Relaxed structures: amorphous Ta61Zr22Mg17 oxide

A learned potential made each cell by melting and quenching, and DFT then relaxed it at 0 K.

A cell of the glass, with its volume free (Mg5O69Ta20Zr7), relaxed in r2SCAN+rVV10:
101
Lattice="11.0148 0 0 0 11.0148 0 0 0 11.0148" pbc="T T T"
O 1.815 2.226 0.184
Ta 9.06 2.972 0.165
O 4.484 0.877 0.389
O 4.469 8.764 0.384
Ta 6.392 8.966 0.416
O 2.875 6.475 0.618
O 0.324 5.721 0.67
O 5.77 5.725 0.783
O 1.228 8.462 0.843
Ta 0.638 1.011 1.05
O 8.452 4.833 0.96
O 4.05 3.526 1.239
O 10.014 10.778 1.236
O 10.587 2.583 1.456
O 8.107 8.952 1.519
O 8.08 1.826 1.575
O 6.265 10.489 1.67
O 2.145 10.894 1.707
Mg 4.213 10.565 1.784
Zr 4.079 5.555 1.886
Ta 8.178 10.995 1.934
Ta 0.95 6.951 1.96
O 10.338 7.285 2.681
O 2.097 3.057 2.859
Mg 8.344 4.773 2.909
O 0.499 0.97 3.05
O 2.345 6.153 3.104
Mg 8.631 7.966 3.175
O 4.816 6.94 3.273
O 10.046 4.224 3.391
O 7.521 6.432 3.447
O 3.504 9.517 3.419
O 4.491 0.929 3.474
Ta 3.824 2.722 3.503
O 4.815 4.352 3.519
Ta 1.578 10.244 3.478
Ta 0.305 3.003 3.64
O 8.481 10.789 3.693
O 1.332 8.348 3.919
O 7.204 3.856 4.363
Zr 6.069 5.713 4.525
Zr 3.284 7.578 4.532
O 10.999 10.158 4.732
O 2.265 0.215 4.903
O 1.129 4.233 4.972
O 6.102 9.758 4.994
O 8.879 8.675 5.093
Ta 4.359 10.608 5.15
O 10.798 2.104 5.222
O 7.17 1.112 5.35
O 3.478 2.778 5.259
O 10.407 6.284 5.648
Ta 7.855 10.242 5.566
O 4.531 6.423 5.807
Zr 10.909 8.288 5.856
O 3.663 9.074 5.924
Ta 7.294 2.845 5.976
Ta 0.343 0.54 6.097
O 1.808 7.01 6.109
O 7.064 5.883 6.329
O 9.402 0.295 6.374
Ta 1.231 5.255 6.502
O 4.528 0.701 6.602
O 8.811 3.761 6.667
O 5.671 3.319 6.81
O 1.876 1.267 7.049
Zr 8.994 5.729 6.983
O 0.803 9.793 7.138
Zr 3.601 2.437 7.354
O 2.591 4.288 7.357
O 9.576 7.859 7.52
O 7.791 10.014 7.509
Zr 5.427 6.501 7.664
O 7.594 1.796 7.925
O 10.959 5.268 7.945
O 6.76 7.841 8.035
O 10.829 0.946 8.103
Ta 8.925 0.509 8.356
Mg 6.368 3.151 8.732
Ta 1.576 10.992 8.706
O 6.151 5.161 8.976
O 4.077 7.132 9.033
Ta 8.36 8.334 8.968
O 2.954 1.186 9.132
O 8.687 5.944 9.091
O 4.509 3.022 9.205
O 2.487 9.448 9.292
O 9.431 9.925 9.399
O 1.36 6.855 9.488
Ta 10.705 5.933 9.881
O 6.974 9.85 9.977
O 9.168 1.458 10.075
O 10.219 4.037 10.125
Ta 2.868 7.81 10.231
O 7.342 3.44 10.347
O 9.886 7.647 10.277
O 0.688 10.978 10.385
Ta 7.165 5.429 10.619
O 7.291 7.418 10.569
Ta 3.671 2.32 10.783
Mg 10.589 9.333 10.989

A cell of the glass, with its volume free (Mg6O70Ta20Zr7), relaxed in r2SCAN+rVV10:
103
Lattice="10.8659 0 0 0 10.8659 0 0 0 10.8659" pbc="T T T"
O 5.832 9.266 0.209
O 10.134 3.828 0.3
O 0.857 7.258 0.37
O 2.092 9.349 0.355
O 4.3 0.953 0.513
Ta 7.692 8.645 0.459
O 1.842 2.893 0.72
Zr 10.244 5.787 0.778
O 6.124 5.991 0.864
Ta 2.694 7.47 0.914
O 8.587 6.936 1.056
O 6.884 1.072 1.192
Zr 8.33 2.968 1.191
O 2.81 5.605 1.339
O 9.071 9.516 1.583
O 4.065 3.369 1.672
O 8.954 4.795 2.231
O 6.706 8.117 2.197
Ta 2.163 4.037 2.368
O 0.619 5.238 2.356
O 6.601 4.176 2.607
Zr 7.388 6.134 2.655
O 2.911 8.016 2.757
Ta 6.992 0.751 3.004
O 8.414 2.038 2.998
O 0.284 8.135 2.992
O 5.534 10.242 3.007
O 0.779 2.851 3.275
Ta 5.096 3.438 3.354
Ta 9.666 9.251 3.366
Mg 3.575 9.849 3.371
O 10.496 0.074 3.717
O 2.319 0.406 3.816
Mg 10.2 4.301 3.772
O 8.454 7.607 3.821
O 3.164 3.189 3.902
O 7.882 10.152 3.856
O 5.734 1.821 3.964
O 2.52 5.456 4.132
Ta 6.378 8.723 4.072
Ta 1.358 7.018 4.173
Ta 0.904 1.285 4.517
O 6.117 6.81 4.478
O 10.731 6.089 4.721
O 5.036 4.472 4.939
O 8.305 4.797 4.916
O 4.585 9.059 4.899
O 10.144 2.759 5.312
O 9.802 8.878 5.347
Mg 9.078 6.835 5.6
Ta 3.014 4.082 5.735
O 1.57 8.087 5.699
O 6.869 9.194 5.929
O 2.063 2.196 5.983
O 0.682 0.054 6.192
O 7.534 1.951 6.234
Ta 8.721 3.519 6.191
O 1.345 4.645 6.383
O 5.116 0.757 6.492
Zr 5.771 5.946 6.499
Ta 5.206 9.639 6.731
O 3.787 5.463 6.836
Ta 10.786 9.344 6.829
O 4.154 2.963 6.971
O 7.65 6.727 7.083
O 6.615 4.067 7.236
O 3.24 10.08 7.167
O 4.713 7.824 7.288
Mg 2.701 8.129 7.347
Ta 6.024 2.246 7.389
O 9.557 4.731 7.389
O 10.207 7.275 7.376
Zr 3.072 1.178 7.463
O 9.396 10.135 7.824
Ta 0.517 5.415 7.971
O 1.944 6.57 8.274
O 10.012 2.046 8.357
O 1.139 9.018 8.434
O 5.628 9.91 8.586
O 5.52 5.987 8.717
Ta 8.709 6.823 8.725
O 7.205 1.393 8.757
Mg 3.557 5.682 8.892
O 4.738 1.646 8.986
Ta 8.97 0.641 9.126
O 1.128 4.046 9.076
O 2.238 1.683 9.335
Mg 5.355 8.037 9.337
O 7.939 5.289 9.593
O 10.305 5.957 9.562
O 7.29 7.796 9.589
O 10.848 0.072 10.048
O 4.267 4.119 9.957
O 9.609 8.339 9.988
Zr 0.281 2.445 10.051
Ta 6.162 4.962 10.228
Ta 0.513 9.141 10.195
Zr 5.919 0.255 10.263
O 3.765 7.325 10.25
O 7.917 10.316 10.269
Ta 3.556 2.458 10.632
O 9.244 1.657 10.796
O 6.755 3.263 10.797

A cell of the glass, with its volume free (Mg6O70Ta20Zr7), relaxed in r2SCAN+rVV10:
103
Lattice="10.9808 0 0 0 10.9808 0 0 0 10.9808" pbc="T T T"
Ta 8.132 1.668 0.041
O 5.877 8.005 0.2
Zr 5.885 10.036 0.204
Zr 0.131 0.678 0.415
O 8.373 5.398 0.492
O 3.963 9.765 0.478
O 10.768 4.912 0.591
O 1.425 2.561 0.785
O 5.378 3.084 0.856
O 8.584 7.765 1.02
O 0.253 7.589 1.212
O 1.87 0.185 1.289
Ta 4.348 4.914 1.259
Ta 9.888 6.287 1.517
O 5.058 0.659 1.577
O 3.022 6.207 1.601
Mg 10.864 3.282 1.708
O 10.38 9.968 1.68
O 7.659 1.728 1.834
O 5.927 5.794 1.878
O 6.562 9.667 2.149
Ta 3.363 10.617 2.082
O 10.459 1.36 2.317
Ta 5.286 2.248 2.674
Zr 1.75 7.347 2.678
O 4.055 3.768 2.769
O 2.82 9.017 2.875
O 0.288 5.725 3.092
O 9.548 3.561 3.225
O 8.79 6.129 3.179
O 6.777 3.287 3.427
O 3.658 1.145 3.53
Ta 10.575 10.751 3.514
Mg 6.947 5.31 3.607
O 8.491 10.937 3.567
Ta 8.438 1.972 3.701
O 10.929 8.599 3.779
Ta 6.768 9.855 3.948
O 6.167 0.832 4.029
O 1.374 0.118 4.08
O 2.903 6.789 4.331
Ta 9.965 5.096 4.424
O 7.989 8.415 4.367
O 5.245 8.757 4.464
O 10.034 1.463 4.702
O 5.632 5.853 5.079
Ta 9.653 8.351 5.2
Ta 2.53 1.082 5.33
O 8.229 4.884 5.278
Ta 4.286 7.355 5.392
O 5.134 2.967 5.528
O 10.025 10.147 5.477
O 7.794 2.142 5.621
O 2.195 2.84 5.55
O 10.472 6.616 5.653
O 10.467 3.967 5.92
Ta 6.099 1.203 6.126
O 6.91 10.46 6.126
O 4.192 0.567 6.279
Mg 9.508 0.837 6.515
Ta 5.3 4.521 6.493
O 3.193 8.468 6.506
O 1.457 0.463 6.777
Mg 1.18 3.924 6.803
O 3.811 5.797 6.788
Ta 8.751 3.93 7.036
O 8.918 8.089 7.074
O 5.522 7.853 7.216
O 6.889 4.348 7.48
O 0.704 8.618 7.67
O 9.217 2.353 7.769
O 1.263 5.781 7.752
O 5.974 1.688 7.923
Zr 10.614 6.963 7.955
O 10.007 10.781 8.056
O 4.457 3.939 8.203
Zr 7.233 8.53 8.176
O 9.524 5.076 8.317
Ta 3.936 8.61 8.253
Ta 0.768 10.395 8.339
Mg 4.387 0.466 8.416
O 1.757 3.536 8.605
O 2.905 10.141 8.616
Zr 2.982 5.353 8.719
O 5.454 9.731 8.92
O 7.273 6.796 9.149
O 3.361 7.225 9.341
O 1.163 1.1 9.552
Zr 5.646 3.051 9.717
O 3.952 1.726 9.831
O 10.066 7.558 9.761
O 7.907 9.283 9.942
O 7.634 3.256 9.989
Ta 2.276 2.558 10.118
Mg 9.425 4.287 10.183
O 0.324 9.824 10.23
O 6.512 0.934 10.343
O 5.492 5.18 10.427
O 3.192 4.314 10.607
O 9.125 0.071 10.887
Ta 9.606 9.024 10.944
O 9.907 2.493 10.965
Ta 6.832 6.459 10.964

A cell of the glass, with its volume free (Mg5O69Ta20Zr7), relaxed in r2SCAN+rVV10:
101
Lattice="10.9738 0 0 0 10.9738 0 0 0 10.9738" pbc="T T T"
O 3.744 1.504 0.147
O 2.063 8.558 0.249
O 0.599 6.523 0.296
O 5.02 8.88 0.532
Ta 5.484 7.107 0.649
Mg 0.415 4.63 0.735
Ta 5.51 2.47 0.783
O 6.966 3.901 0.929
O 2.235 3.818 1.072
O 9.71 8.619 1.058
O 7.352 6.583 1.243
Ta 0.753 8.023 1.64
O 5.605 0.788 1.753
O 0.243 1.414 1.84
O 3.246 10.626 1.929
O 5.07 3.44 2.397
O 5.091 6.431 2.387
O 8.476 1.252 2.473
O 2.153 7.047 2.472
O 10.847 4.245 2.569
O 10.375 6.904 2.634
Ta 8.534 8.088 2.635
O 7.117 9.269 2.574
Ta 9.837 2.436 2.712
Mg 3.116 3.714 2.777
Zr 6.673 4.906 2.815
O 0.837 9.48 2.834
Zr 1.643 0.476 2.884
O 8.418 3.942 3.195
Ta 5.051 10.589 3.193
O 4.502 8.781 3.486
O 2.253 2.239 3.62
O 8.017 6.488 3.658
Mg 8.324 10.784 3.728
Zr 9.804 5.406 3.845
Ta 3.518 7.186 3.817
O 3.533 5.199 3.905
O 9.4 9.115 3.95
O 3.866 0.421 4.33
O 6.501 0.163 4.367
O 10.375 2.138 4.416
Mg 0.445 9.097 4.83
O 1.264 0.178 4.926
O 6.227 4.648 4.89
O 2.128 7.829 4.952
O 10.546 6.592 5.267
Ta 2.54 1.583 5.53
O 3.956 2.955 5.501
Ta 4.383 4.745 5.636
O 4.386 6.827 5.592
O 8.719 0.595 5.684
O 8.989 3.631 6.105
Ta 6.901 0.641 6.259
O 1.243 2.836 6.287
O 2.473 5.176 6.309
Zr 10.151 1.989 6.486
O 5.364 10.438 6.501
O 6.638 2.423 6.627
O 8.207 6.071 6.561
Ta 7.355 4.362 6.777
O 10.855 8.723 6.764
Zr 2.843 7.399 6.935
O 2.368 9.467 6.89
Ta 9.875 6.977 6.989
O 3.228 0.872 7.103
O 5.396 4.83 7.302
O 0.153 0.509 7.679
Ta 1.515 4.325 7.78
O 0.113 5.837 7.802
Ta 4.077 10.195 7.817
O 7.392 10.782 7.904
O 4.286 8.287 7.994
Ta 0.873 9.839 8.137
O 10.84 3.248 8.202
O 8.826 8.06 8.231
O 8.905 1.736 8.458
O 2.882 3.216 8.477
O 2.987 5.882 8.502
O 7.68 4.304 8.637
O 1.546 7.872 8.683
Mg 4.762 5.18 9.116
O 2.399 10.373 9.276
O 4.957 10.668 9.427
Ta 7.794 0.468 9.613
O 10.655 9.419 9.607
Ta 10.296 2.23 9.798
O 1.442 4.696 9.864
O 6.182 6.174 10.037
Ta 2.084 6.737 10.081
Ta 9.139 8.421 10.061
O 1.134 1.869 10.216
O 9.191 6.526 10.3
O 7.71 9.621 10.324
O 6.675 1.741 10.366
Ta 2.702 3 10.422
O 4.582 3.726 10.497
Zr 7.901 5.075 10.47
O 9.408 0.752 10.631
O 9.74 3.652 10.911
O 3.78 6.464 10.919
Zr 3.607 10.276 10.931

A cell of the glass, with its volume free (Mg6O70Ta20Zr7), relaxed in r2SCAN+rVV10:
103
Lattice="11.2014 0 0 0 11.2014 0 0 0 11.2014" pbc="T T T"
O 6.486 4.743 0.02
Mg 4.021 1.5 0.163
O 2.568 8.953 0.173
O 5.832 0.533 0.253
O 6.527 9.122 0.312
O 2.482 0.365 0.8
O 9.064 4.858 0.757
O 7.807 2.438 0.953
O 11.162 10.029 1.048
O 3.543 5.195 1.113
O 10.964 6.911 1.082
O 0.139 2.061 1.339
O 7.397 6.918 1.287
Zr 5.447 5.884 1.396
O 4.957 2.416 1.688
Ta 6.533 1.396 1.771
Ta 9.281 6.414 1.788
Ta 5.862 9.264 2.125
O 4.364 10.2 2.079
O 7.312 10.699 2.219
O 5.188 7.581 2.686
Mg 2.867 11.134 2.771
O 2.004 3.288 2.865
Zr 10.731 9.793 2.937
O 9.307 8.22 2.997
Mg 3.933 3.229 3.093
O 5.357 4.868 3.076
O 0.979 0.226 3.214
Ta 0.673 2.119 3.221
O 9.363 5.671 3.532
O 6.86 1.382 3.748
O 0.994 8.745 3.764
O 9.492 11.151 3.763
O 3.717 1.233 3.897
O 10.237 2.852 3.919
O 6.205 9.574 4.083
Ta 7.701 10.933 4.251
O 7.478 3.963 4.447
O 6.812 6.684 4.82
Ta 5.857 4.843 4.938
Zr 8.863 7.338 4.945
O 4.526 3.503 5.005
O 1.475 2.017 5.194
Ta 9.191 3.785 5.185
Zr 5.239 8.085 5.2
O 3.267 8.4 5.185
O 8.393 9.302 5.366
Ta 1.412 8.193 5.511
O 10.76 7.442 5.598
Zr 3.628 1.735 5.745
O 4.536 6.121 5.787
O 7.522 0.227 6.14
O 9.035 5.487 6.194
O 10.977 3.993 6.263
O 1.688 6.384 6.383
O 8.509 2.651 6.502
O 4.203 11.024 6.51
O 1.09 9.624 6.626
O 6.014 8.873 6.794
O 6.473 4.729 6.896
Mg 10.987 5.902 6.854
O 5.413 2.119 6.985
Ta 0.824 2.571 6.954
O 2.713 3.559 6.958
O 10.844 1.155 7.232
Zr 3.271 5.58 7.25
O 8.292 7.594 7.163
Ta 7.757 9.637 7.298
Ta 7.08 1.753 7.549
O 2.311 1.124 7.581
Ta 7.712 5.83 7.756
O 9.557 10.01 7.823
Zr 0.171 10.639 8.128
O 3.447 7.34 8.28
Ta 3.672 11.03 8.284
O 6.923 0.024 8.392
O 10.926 6.342 8.724
Mg 3.02 2.777 8.841
O 0.94 3.07 8.827
O 6.549 6.64 9.025
O 8.548 4.89 9.115
O 2.158 10.1 9.086
O 7.214 2.619 9.231
O 3.41 4.75 9.214
O 7.505 9.039 9.244
O 4.201 1.235 9.378
O 4.632 9.646 9.399
O 0.123 9.001 9.824
O 0.476 0.629 9.992
Ta 3.584 8.107 9.981
Mg 6.344 10.502 10.098
O 9.732 2.738 10.311
Ta 11.133 7.217 10.293
O 1.929 6.731 10.398
Ta 7.267 7.644 10.476
O 9.116 7.344 10.61
Ta 0.297 2.578 10.707
Ta 8.028 3.742 10.679
O 2.558 2.863 10.859
Ta 2.453 4.834 10.871
O 4.928 7.226 10.93
O 0.59 4.498 11.097
Ta 1.366 10.414 11.077

A cell of the glass, with its volume free (Mg5O71Ta20Zr8), relaxed in r2SCAN+rVV10:
104
Lattice="11.1501 0 0 0 11.1501 0 0 0 11.1501" pbc="T T T"
O 6.763 8.275 0.135
O 3.319 7.599 0.344
Zr 0.408 9.215 0.433
O 5.82 2.048 0.475
O 10.862 0.335 0.617
O 8.363 6.144 0.676
O 9.455 9.276 0.719
Ta 8.881 11.077 0.783
O 3.601 3.63 0.981
Ta 9.475 4.57 0.981
Zr 3.912 5.636 0.956
O 10.787 2.915 1.051
Ta 3.789 9.517 1.065
Ta 3.905 1.857 1.343
O 2.073 10.042 1.301
Mg 8.189 7.952 1.476
O 4.788 10.96 1.808
O 2.072 1.546 1.96
O 8.116 3.746 1.998
O 0.413 8.032 2
O 10.542 5.493 2.208
O 7.882 0.089 2.262
O 2.221 5.859 2.285
Ta 0.269 1.752 2.483
O 4.164 8.472 2.645
O 5.064 5.759 2.652
O 4.732 2.016 3.069
Ta 0.784 6.536 3.117
Mg 6.21 0.224 3.344
O 9.612 2.11 3.346
O 7.757 8.325 3.269
O 0.052 11.096 3.332
O 0.94 2.942 3.828
Ta 8.21 3.288 3.871
O 2.408 10.178 4.129
O 7.192 5.021 4.342
O 10.206 8.483 4.282
O 6.84 2.119 4.374
O 1.45 8.034 4.394
Ta 3.464 8.229 4.367
Ta 5.393 5.808 4.475
Ta 0.383 9.792 4.631
O 0.55 5.528 4.764
O 3.398 6.431 4.769
Ta 4.682 2.356 4.946
O 4.454 4.158 4.914
O 5.481 7.714 4.88
Ta 8.363 8.916 4.874
O 4.885 0.232 4.991
O 9.553 4.211 4.982
O 7.172 10.411 5.118
O 2.901 1.769 5.435
Ta 0.275 3.758 5.391
Ta 3.028 11.028 5.747
O 9.852 10.415 5.766
Mg 8.359 5.616 5.946
O 10.671 2.011 6.016
O 3.815 9.156 6.004
O 8.057 7.555 6.057
O 1.191 10.552 6.337
O 5.613 5.753 6.615
Zr 6.145 0.152 6.723
O 5.456 2.186 6.708
O 7.793 3.853 6.787
O 1.35 3.904 6.952
Ta 9.776 0.737 7.063
Zr 5.152 7.67 7.087
O 7.964 0.851 7.245
O 3.807 0.012 7.49
Mg 5.866 3.992 7.621
O 9.726 5.515 7.623
O 6.155 9.495 7.598
O 10.95 8.5 7.833
O 3.424 7.547 8.014
Mg 0.858 10.18 8.323
O 9.856 2.465 8.419
Ta 8.683 4.055 8.399
O 3.683 3.34 8.514
O 1.095 6.084 8.503
O 10.329 0.024 8.738
Ta 2.043 4.407 8.742
Ta 10.408 7.061 8.769
O 7.272 5.314 8.882
O 1.48 0.989 8.96
Zr 3.451 1.35 8.955
O 5.9 7.512 9.039
O 5.72 0.569 9.06
O 7.065 2.957 9.096
O 8.715 7.454 9.443
Zr 2.354 7.455 9.642
Zr 6.142 9.479 9.687
O 1.033 3.406 9.873
O 1.607 9.373 9.9
Zr 10.958 1.787 10.021
O 2.959 5.461 10.108
O 9.564 4.381 10.248
Ta 6.883 1.543 10.251
Ta 7.022 6.544 10.314
O 4.366 9.67 10.376
O 0.189 7.39 10.457
O 7.51 10.759 10.595
O 3.475 1.007 10.853
O 8.793 1.645 10.873
O 5.674 5.556 11.125
